Relaxed surfaces of BaSrPt2O6 (P21/c)

Miller indices refer to the conventional cell with roughly a = 9.6 Å, b = 5.6 Å, c = 11.0 Å, beta = 90.3°. A slab's termination, or an adsorbate's site, needn't be the most stable one. Unless it was free, the lattice is the bulk crystal's, which may come from another functional.

A (310) slab (16 Ba, 96 O, 32 Pt and 16 Sr atoms), relaxed in r2SCAN:
160
Lattice="10.9649 0 0 0.0857 19.3289 0 0 0 27.5407" pbc="T T F"
O 9.725 4.608 8.144
O 5.706 0.255 8.221
Pt 4.354 1.556 8.25
O 2.984 3.169 8.206
O 3.013 0.216 8.289
O 5.631 3.216 8.256
Ba 1.546 5.421 8.393
Ba 6.981 5.432 8.463
O 9.389 0.91 8.605
Pt 9.915 2.649 8.609
O 4.249 6.019 8.735
O 10.816 12.786 8.863
Pt 1.214 13.898 9.316
O 2.58 15.481 9.304
Pt 4.266 4.116 9.436
O 10.931 15.596 9.414
O 6.959 16.965 9.396
Sr 4.3 17.79 9.449
O 2.494 12.486 9.454
Sr 1.612 1.562 9.749
Pt 6.658 15.004 9.75
Sr 7.043 1.684 9.807
O 6.968 13.197 9.765
Sr 9.609 17.75 9.762
O 0.018 3.651 9.946
O 0.121 6.784 10.03
O 1.21 18.369 10.032
O 4.258 2.235 10.098
Pt 9.714 5.223 10.064
O 8.451 6.794 10.084
O 8.3 3.894 10.321
Pt 1.365 16.416 10.585
O 2.936 5.038 10.709
O 5.519 5.067 10.744
Pt 4.231 6.618 10.685
O 9.742 9.694 10.693
Ba 1.487 10.424 10.695
O 5.567 8.146 10.763
O 2.942 8.189 10.791
Ba 7.031 10.387 10.925
Ba 4.07 13.676 11.018
Ba 9.476 13.884 11.012
O 5.668 15.967 11.147
O 1.433 14.515 11.197
Pt 9.777 7.743 11.284
Pt 6.926 17.511 11.325
O 5.539 19.045 11.343
O 4.304 10.986 11.439
O 8.122 19.139 11.379
O 8.426 16.268 11.569
O 2.708 17.314 11.825
O 9.78 5.833 11.991
O 0.14 17.251 11.979
Pt 1.362 18.838 11.998
O 2.53 1.137 12.092
O 10.934 1.083 12.12
Pt 4.28 9.033 12.051
O 6.636 2.544 12.159
Sr 1.463 6.433 12.403
Sr 6.955 6.437 12.414
Sr 4.037 3.261 12.513
Sr 9.537 3.305 12.57
O 0.098 8.596 12.591
O 8.495 8.571 12.624
Pt 6.699 0.613 12.71
O 4.247 7.115 12.672
Pt 9.781 10.166 12.67
O 0.094 11.74 12.709
O 8.471 11.735 12.765
O 1.243 3.864 12.889
O 6.854 18.003 13.305
O 3.046 9.912 13.412
O 5.621 9.9 13.351
Pt 4.338 11.462 13.415
Pt 1.255 1.908 13.453
O 3.035 13.027 13.532
O 5.623 13.054 13.465
O 9.752 14.529 13.56
Ba 9.569 18.419 13.728
Ba 4.105 18.486 13.73
Ba 7.031 15.328 13.811
Ba 1.567 15.395 13.812
O 8.016 1.458 14.009
O 1.384 19.285 13.981
O 5.428 1.431 14.076
Pt 6.713 3.023 14.125
O 8.005 4.573 14.128
Pt 9.796 12.577 14.088
O 5.43 4.585 14.19
O 4.282 15.811 14.236
O 9.808 10.621 14.652
O 10.956 2.745 14.832
O 2.58 2.75 14.775
Pt 4.352 13.872 14.83
Pt 1.269 4.319 14.871
O 2.556 5.914 14.916
O 10.953 5.889 14.949
O 6.804 7.37 14.869
Sr 1.514 11.18 14.97
Sr 7.014 11.224 15.027
Sr 4.096 8.048 15.127
Sr 9.588 8.053 15.138
O 4.415 11.941 15.381
O 8.521 13.349 15.448
O 0.117 13.402 15.421
Pt 6.77 5.452 15.49
O 1.271 8.652 15.55
Pt 9.775 14.976 15.543
O 10.996 16.563 15.562
O 8.429 16.5 15.715
O 2.71 17.546 15.972
O 6.747 3.499 16.102
O 3.015 14.675 16.162
O 5.597 14.769 16.198
Pt 4.211 16.303 16.216
Pt 1.273 6.742 16.257
O 9.704 19.299 16.343
O 5.468 17.847 16.394
Ba 1.574 0.601 16.529
Ba 6.981 0.809 16.523
Ba 4.02 4.098 16.616
O 8.108 6.296 16.749
Ba 9.564 4.062 16.845
O 1.309 4.792 16.848
O 5.483 6.34 16.778
O 5.532 9.418 16.797
O 8.115 9.448 16.832
Pt 6.82 7.867 16.856
Pt 9.771 17.398 16.956
O 2.751 10.591 17.22
O 6.793 12.251 17.443
O 2.6 7.691 17.457
O 10.93 7.701 17.511
Pt 1.336 9.262 17.476
O 9.926 15.445 17.508
O 0.068 10.835 17.595
Sr 4.007 12.802 17.733
O 4.083 1.288 17.775
Sr 9.438 12.923 17.791
Sr 1.528 16.064 17.779
Pt 4.478 18.81 17.791
O 8.557 1.999 18.087
Pt 6.785 10.369 18.105
Sr 6.836 16.024 18.091
O 4.178 16.849 18.145
O 0.206 18.218 18.127
Pt 9.836 0.587 18.225
O 8.556 18.333 18.237
O 0.235 1.699 18.678
O 6.802 8.467 18.805
Pt 1.136 11.837 18.932
O 1.661 13.575 18.935
Ba 4.07 9.053 19.078
Ba 9.504 9.064 19.148
O 5.42 11.269 19.284
O 8.066 11.316 19.334
Pt 6.697 12.929 19.291
O 5.344 14.23 19.319
O 8.037 14.27 19.252
O 1.325 9.877 19.397

A (310) slab (16 Ba, 96 O, 32 Pt and 16 Sr atoms), relaxed in r2SCAN:
160
Lattice="10.9649 0 0 0.0857 19.3289 0 0 0 27.5407" pbc="T T F"
O 9.713 4.617 8.139
O 5.69 0.263 8.215
Pt 4.344 1.568 8.25
O 2.973 3.18 8.206
O 3.007 0.227 8.264
O 5.619 3.226 8.256
Ba 1.529 5.429 8.388
Ba 6.974 5.443 8.462
O 9.404 0.909 8.598
Pt 9.911 2.655 8.599
O 4.236 6.032 8.728
O 10.96 12.563 9.224
O 2.654 12.513 9.331
Pt 1.326 13.87 9.345
O 2.646 15.515 9.324
Pt 4.254 4.131 9.431
O 10.985 15.527 9.412
O 6.983 16.946 9.396
Sr 4.291 17.782 9.441
Sr 1.599 1.564 9.741
Sr 7.048 1.686 9.795
O 6.998 13.174 9.771
Pt 6.697 14.982 9.756
Sr 9.626 17.726 9.765
O 10.973 3.657 9.94
O 0.108 6.791 10.028
O 1.23 18.355 10.02
O 4.248 2.25 10.096
Pt 9.703 5.229 10.062
O 8.439 6.801 10.087
O 8.288 3.901 10.317
Ba 1.443 10.516 10.605
Pt 1.383 16.405 10.586
O 2.925 5.054 10.7
O 5.505 5.085 10.737
Pt 4.216 6.638 10.676
O 9.732 9.695 10.703
O 2.929 8.212 10.79
O 5.551 8.164 10.756
Ba 7.028 10.393 10.932
Ba 9.515 13.84 11.026
Ba 4.112 13.692 11.05
O 1.442 14.511 11.215
O 5.702 15.945 11.155
Pt 9.769 7.746 11.288
Pt 6.936 17.504 11.319
O 5.537 19.031 11.331
O 8.12 19.141 11.363
O 4.292 11.001 11.458
O 8.443 16.277 11.573
O 2.707 17.314 11.829
O 9.773 5.834 11.989
O 0.14 17.245 11.969
Pt 1.362 18.835 11.986
O 2.53 1.135 12.078
O 10.935 1.082 12.099
O 6.622 2.541 12.14
Pt 4.267 9.046 12.052
Sr 6.945 6.438 12.413
Sr 1.462 6.453 12.4
Sr 4.031 3.268 12.508
Sr 9.539 3.314 12.568
O 0.092 8.596 12.593
O 8.491 8.573 12.633
Pt 6.693 0.612 12.693
O 4.235 7.125 12.664
Pt 9.782 10.166 12.68
O 0.097 11.738 12.728
O 8.473 11.735 12.784
O 1.242 3.868 12.876
O 6.856 18.004 13.299
Pt 1.252 1.911 13.434
O 3.052 9.914 13.434
O 5.62 9.899 13.355
Pt 4.341 11.463 13.434
O 5.627 13.056 13.481
O 3.039 13.027 13.554
O 9.76 14.526 13.575
Ba 9.569 18.42 13.713
Ba 4.099 18.49 13.731
Ba 7.037 15.324 13.809
Ba 1.568 15.394 13.828
O 8.012 1.458 13.987
O 1.377 19.288 13.965
O 5.423 1.429 14.06
Pt 6.709 3.022 14.106
O 7.998 4.571 14.107
Pt 9.798 12.574 14.107
O 5.43 4.586 14.186
O 4.28 15.81 14.242
O 9.809 10.617 14.664
O 10.953 2.747 14.812
O 2.578 2.75 14.757
Pt 4.357 13.873 14.847
Pt 1.269 4.319 14.861
O 2.559 5.912 14.908
O 10.959 5.89 14.948
O 6.815 7.361 14.877
Sr 1.512 11.171 14.972
Sr 7.019 11.217 15.033
Sr 4.105 8.047 15.128
Sr 9.589 8.032 15.141
O 4.428 11.944 15.401
O 0.116 13.403 15.442
Pt 6.783 5.44 15.488
O 8.521 13.351 15.463
O 1.278 8.651 15.551
Pt 9.774 14.979 15.555
O 10.996 16.568 15.571
O 8.429 16.5 15.712
O 2.694 17.537 15.968
O 6.759 3.484 16.083
O 3.016 14.673 16.177
O 5.599 14.783 16.21
Pt 4.2 16.31 16.222
Pt 1.281 6.739 16.253
O 9.694 19.303 16.325
O 5.434 17.869 16.386
Ba 1.535 0.645 16.515
Ba 6.939 0.793 16.49
Ba 4.023 4.092 16.609
O 1.319 4.79 16.838
O 5.5 6.321 16.785
O 8.122 6.273 16.751
O 5.545 9.4 16.804
O 8.125 9.431 16.841
Ba 9.608 3.969 16.936
Pt 6.834 7.847 16.865
Pt 9.753 17.409 16.955
O 2.763 10.584 17.223
O 6.803 12.235 17.445
O 2.611 7.684 17.454
O 10.943 7.695 17.513
Pt 1.347 9.256 17.479
O 9.906 15.459 17.521
O 0.078 10.828 17.601
Sr 4.002 12.799 17.745
O 4.052 1.311 17.77
Sr 9.452 12.921 17.8
Sr 1.51 16.088 17.776
Pt 4.439 18.832 17.785
Pt 6.797 10.354 18.109
Sr 6.846 16.032 18.1
O 4.154 16.868 18.145
O 0.152 18.287 18.129
Pt 9.725 0.615 18.196
O 8.397 1.972 18.21
O 8.49 18.299 18.216
O 0.091 1.922 18.317
O 6.815 8.453 18.813
Pt 1.14 11.83 18.942
O 1.646 13.576 18.942
Ba 4.077 9.042 19.079
Ba 9.522 9.056 19.152
O 5.431 11.26 19.284
O 8.078 11.305 19.334
Pt 6.707 12.917 19.291
O 5.361 14.222 19.326
O 8.044 14.258 19.276
O 1.337 9.868 19.402

A (11-2) slab (12 Ba, 72 O, 24 Pt and 12 Sr atoms), relaxed in r2SCAN with the first 48 atoms held:
120
Lattice="11.1332 0 0 5.4424 14.5835 0 0 0 26.5315" pbc="T T F"
O 6.471 0.803 11.29
O 8.892 2.897 11.319
O 10.8 4.62 11.259
O 10.051 13.65 11.365
O 9.248 10.491 11.533
O 3.056 4.938 11.64
O 4.965 6.662 11.58
O 7.386 8.755 11.609
Pt 2.986 6.933 11.949
Pt 7.286 10.763 11.909
O 7.192 12.78 12.248
O 12.142 7.216 12.343
O 14.011 8.945 12.259
O 5.297 11.041 12.29
O 8.109 5.714 12.546
O 3.804 1.862 12.581
Pt 5.171 0.392 12.805
Pt 9.472 4.221 12.764
Sr 9.711 7.934 12.918
Sr 1.384 0.686 12.968
O 10.854 2.728 12.967
Ba 5.541 4.257 13
Ba 13.839 11.537 12.987
O 11.978 13.475 13.02
Ba 8.348 1.207 13.545
Ba 5.513 8.487 13.531
O 15.651 13.852 13.512
Sr 12.476 4.811 13.614
O 11.332 10.016 13.565
Sr 9.669 12.058 13.564
Pt 5.882 12.352 13.726
Pt 12.715 8.523 13.768
O 2.945 7.03 13.985
O 7.25 10.882 13.95
O 5.757 1.704 14.241
O 10.045 5.528 14.188
O 8.176 3.8 14.273
O 9.304 14.548 14.283
Pt 3.768 1.981 14.623
Pt 8.067 5.811 14.582
O 3.667 3.989 14.923
O 7.997 7.807 14.892
O 1.805 2.253 14.998
O 6.089 6.083 14.952
O 13.295 9.848 15.213
O 4.583 11.941 15.242
O 6.445 13.677 15.166
O 11.386 8.124 15.273
O 12.068 7.897 7.77
O 7.693 3.527 7.969
O 5.771 1.721 8.288
O 10.489 5.735 8.261
Pt 5.882 3.634 8.434
Pt 10.379 7.639 8.389
O 5.766 5.709 8.739
O 8.295 7.827 8.671
O 7.909 14.178 8.674
O 3.819 3.939 8.792
O 10.125 9.688 8.783
O 11.041 2.365 8.94
O 14.909 10.437 8.885
O 12.166 13.159 8.984
Ba 8.145 1.166 9.12
Pt 13.42 11.542 9.088
Pt 1.296 0.851 9.23
Sr 12.499 4.714 9.221
Ba 5.588 8.301 9.264
Sr 9.769 12.051 9.437
Ba 8.423 5.305 9.743
O 3.016 6.836 9.911
O 7.334 10.675 9.87
Sr 4.205 1.634 10.095
Pt 4.381 5.319 10.134
Sr 12.486 8.862 10.099
Pt 8.715 9.172 10.092
Ba 5.21 12.569 10.125
O 5.671 3.816 10.393
O 10.048 7.725 10.361
O 11.014 0.617 10.646
O 1.69 2.295 10.581
O 12.212 11.418 10.647
Pt 10.865 2.606 10.936
O 14.068 13.457 10.912
Pt 12.108 13.41 10.991
Pt 15.521 13.918 15.54
Pt 11.322 10.139 15.595
O 13.561 13.871 15.619
O 9.975 1.326 15.885
O 11.173 12.127 15.885
O 9.364 10.449 15.951
O 5.382 8.928 16.139
O 12.139 5.019 16.17
Ba 5.843 0.176 16.406
Pt 2.339 3.573 16.44
Sr 9.7 3.882 16.433
Pt 6.672 7.425 16.398
Sr 6.848 11.111 16.437
O 8.038 5.908 16.62
O 3.72 2.069 16.662
Ba 13.764 7.439 16.789
Sr 1.285 0.693 17.094
Ba 5.466 4.444 17.267
Sr 9.688 8.03 17.31
Pt 9.758 11.894 17.302
Pt 8.767 1.202 17.444
Ba 14.042 11.579 17.412
O 15.463 14.169 17.548
O 7.278 2.308 17.646
O 11.145 10.379 17.592
O 12.062 3.056 17.748
O 7.234 8.806 17.739
O 5.288 7.035 17.793
O 2.758 4.917 17.86
O 8.587 13.15 17.858
Pt 11.808 5.106 18.142
Pt 5.171 9.11 18.098
O 5.282 11.024 18.243
O 11.698 7.009 18.271
O 14.494 9.217 18.562
O 10.119 4.847 18.761

A (112) slab (12 Ba, 72 O, 24 Pt and 12 Sr atoms), relaxed in r2SCAN:
120
Lattice="11.1332 0 0 5.5219 14.6482 0 0 0 26.5792" pbc="T T F"
O 14.246 9.662 8.139
O 5.071 7.848 8.182
O 11.968 11.754 8.185
O 9.958 13.497 8.359
Pt 3.215 7.819 8.455
Pt 10.139 11.604 8.539
O 0.925 1.177 8.682
O 12.288 7.493 8.729
O 3.113 5.759 8.794
O 8.11 11.175 8.815
O 8.049 4.962 8.891
O 10.116 9.516 8.872
O 15.222 12.943 8.892
Pt 10.668 0.025 8.957
O 5.592 2.037 9.092
Ba 5.504 10.351 9.065
Pt 7.07 3.428 9.163
Ba 2.874 3.199 9.341
Sr 12.173 13.989 9.298
Sr 9.804 7.01 9.44
Sr 12.494 9.969 9.845
O 11.439 4.615 9.855
O 7.476 8.267 10.033
Pt 12.789 6.158 10.112
Ba 8.037 13.634 10.068
Ba 5.61 6.221 10.164
Pt 8.7 9.877 10.227
Sr 9.728 2.625 10.292
O 2.951 7.634 10.406
O 9.425 0.06 10.479
O 9.909 11.435 10.49
O 7.263 2.352 10.797
Pt 14.972 12.724 10.858
Pt 5.339 1.923 11.077
O 4.992 3.846 11.051
O 12.925 12.391 11.088
O 5.77 12.775 11.055
O 14.874 10.736 11.195
O 3.384 1.439 11.333
O 10.952 14.521 11.434
O 11.339 6.552 11.518
O 2.169 4.864 11.591
O 9.324 8.614 11.718
O 7.355 10.23 11.692
Pt 11.335 4.578 11.894
Pt 7.37 8.258 12.079
O 9.349 4.207 12.221
O 11.332 2.572 12.285
O 5.396 7.916 12.445
O 7.362 6.26 12.531
O 12.147 9.605 12.458
Pt 13.455 11.135 12.611
O 8.262 13.276 12.669
Pt 3.998 0.209 12.844
O 14.735 12.671 12.868
Sr 9.69 10.97 13.03
O 5.236 1.793 13.114
Sr 6.895 3.78 13.133
Ba 16.59 14.601 13.092
Ba 2.807 7.209 13.16
Ba 5.518 10.643 13.419
Sr 12.564 14.073 13.446
O 8.7 1.411 13.466
Ba 2.869 3.252 13.487
Sr 9.769 6.883 13.549
Pt 9.939 2.996 13.735
O 4.724 5.182 13.711
O 11.196 4.577 13.91
Pt 6.004 6.717 13.968
O 12.097 11.593 14.048
O 7.312 8.247 14.121
O 14.062 9.937 14.134
O 2.605 0.633 14.294
O 10.109 13.646 14.358
Pt 12.089 9.594 14.501
Pt 8.123 13.274 14.685
O 12.103 7.622 14.887
O 10.134 9.239 14.861
O 6.156 12.989 14.989
O 8.506 3.331 15.145
O 8.119 11.301 15.061
O 10.552 1.765 15.246
O 4.584 7.116 15.384
Pt 8.598 1.282 15.502
O 2.555 5.078 15.525
O 6.534 5.461 15.491
O 14.466 14.006 15.528
Pt 4.486 5.129 15.721
O 6.673 0.852 15.782
O 4.512 3.144 16.1
O 9.55 6.417 16.09
O 5.374 10.218 16.173
Sr 4.208 0.579 16.287
Pt 10.758 7.975 16.352
Ba 13.848 11.632 16.415
Ba 11.421 4.219 16.511
O 11.982 9.585 16.546
Pt 6.67 11.695 16.467
Sr 6.964 7.883 16.734
O 8.02 13.238 16.724
Sr 9.654 10.843 17.139
Ba 11.063 0.005 17.238
Sr 7.285 3.864 17.281
Pt 12.388 14.424 17.416
O 8.344 1.167 17.487
Ba 13.954 7.501 17.515
Pt 3.268 3.18 17.623
O 4.236 4.91 17.687
O 9.342 8.336 17.708
O 11.409 12.89 17.688
O 11.349 6.677 17.765
O 5.212 12.094 17.785
O 1.878 2.027 17.897
O 7.171 10.36 17.85
Pt 9.319 6.249 18.04
Pt 5.111 10.034 18.124
O 9.5 4.355 18.22
O 7.49 6.099 18.394
O 5.212 8.19 18.44
O 14.388 10.004 18.397

A (012) slab (12 Ba, 72 O, 24 Pt and 12 Sr atoms), relaxed in r2SCAN with the first 52 atoms held:
120
Lattice="9.6301 0 0 -0.0976 15.6542 0 0 0 28.5657" pbc="T T F"
O 1.744 5.5 11.821
O 5.653 7.312 11.813
O 6.356 13.35 11.819
Pt 7.073 15.238 11.781
Pt 2.509 3.611 11.896
O 3.29 1.749 11.967
O 3.928 11.404 11.995
O 1.026 2.593 12.84
Pt 7.119 6.354 12.813
O 7.81 8.266 12.775
O 8.555 14.275 12.781
O 6.405 4.437 12.884
Pt 2.462 10.386 12.934
O 1.695 12.267 12.861
O 3.241 8.497 13.027
Sr 5.626 1.98 13.337
Sr 4.004 5.995 13.33
Sr 5.577 9.862 13.283
Sr 3.956 13.767 13.385
O 6.291 15.132 13.641
Pt 7.07 13.243 13.734
O 3.225 3.538 13.784
O 8.604 5.382 13.828
O 7.837 11.361 13.807
Pt 2.511 1.62 13.855
O 0.978 9.353 13.887
O 1.723 15.363 13.892
O 6.34 6.225 14.7
O 5.604 12.225 14.673
O 7.886 2.475 14.846
Pt 7.121 4.363 14.771
O 3.176 10.279 14.849
O 3.977 0.663 14.855
O 1.771 6.472 14.936
Pt 2.46 8.39 14.887
Ba 0.788 3.989 15.315
Ba 8.794 7.84 15.251
Ba 0.739 11.801 15.329
Ba 8.745 15.653 15.266
O 7.761 13.169 15.645
O 1.744 1.512 15.734
O 5.653 3.324 15.726
O 6.356 9.362 15.731
Pt 7.073 11.251 15.694
Pt 2.411 15.278 15.809
O 3.928 7.417 15.908
O 3.192 13.416 15.88
Pt 7.119 2.367 16.726
O 7.81 4.278 16.688
O 8.555 10.288 16.694
O 1.695 8.28 16.774
O 0.929 14.259 16.753
O 5.489 10.692 7.683
O 4.147 15.314 8.227
Pt 6.813 10.333 8.884
O 7.522 12.098 8.942
O 1.86 0.52 9.112
O 6.156 8.321 9.09
Pt 2.673 14.481 9.11
O 3.449 12.506 9.214
Sr 5.759 13.761 9.266
O 6.94 3.533 9.368
O 2.692 7.462 9.359
Sr 3.838 9.904 9.426
Sr 3.751 1.819 9.473
Sr 5.82 5.826 9.681
Pt 2.695 5.683 9.823
Pt 6.994 1.762 9.875
O 8.435 9.457 9.88
O 7.696 15.513 9.882
O 1.928 3.752 9.961
O 1.107 13.425 9.978
O 5.691 0.562 10.827
O 6.285 10.16 10.8
O 4.003 4.572 10.92
O 7.91 6.468 10.92
Pt 7.087 8.357 10.854
O 1.795 10.457 10.993
Pt 2.498 12.388 10.971
O 3.195 14.245 10.999
Ba 8.85 11.893 11.14
Ba 0.733 0.107 11.34
Ba 8.967 4.005 11.384
Ba 0.727 8.003 11.398
O 7.824 1.495 11.799
O 6.391 0.467 16.793
Pt 2.424 6.389 16.868
O 3.152 4.468 17.012
Sr 4.122 1.953 17.083
Sr 5.397 13.499 17.112
Sr 5.498 5.867 17.207
Sr 4.053 9.696 17.389
O 8.825 1.69 17.535
O 7.863 7.364 17.635
Pt 7.118 9.216 17.637
O 6.334 11.123 17.589
O 3.098 15.22 17.724
O 0.945 5.353 17.766
O 1.649 11.437 17.795
Pt 2.373 13.29 17.78
O 5.719 8.1 18.521
O 6.295 2.098 18.56
Pt 6.913 0.146 18.674
O 3.797 12.236 18.682
Pt 2.218 4.228 18.797
O 3.03 6.113 18.765
Ba 0.673 0.137 18.974
Ba 8.411 3.945 19.288
Ba 8.592 11.739 19.282
O 6.402 5.406 19.424
O 7.964 9.064 19.443
O 7.742 14.37 19.385
Pt 7.279 7.105 19.491
Ba 0.975 8.017 19.609
O 3.1 9.534 19.637
O 1.465 13.176 19.553
O 1.594 2.826 19.747
Pt 2.245 11.218 19.654
O 8.728 6.35 20.452
O 0.774 10.509 20.606
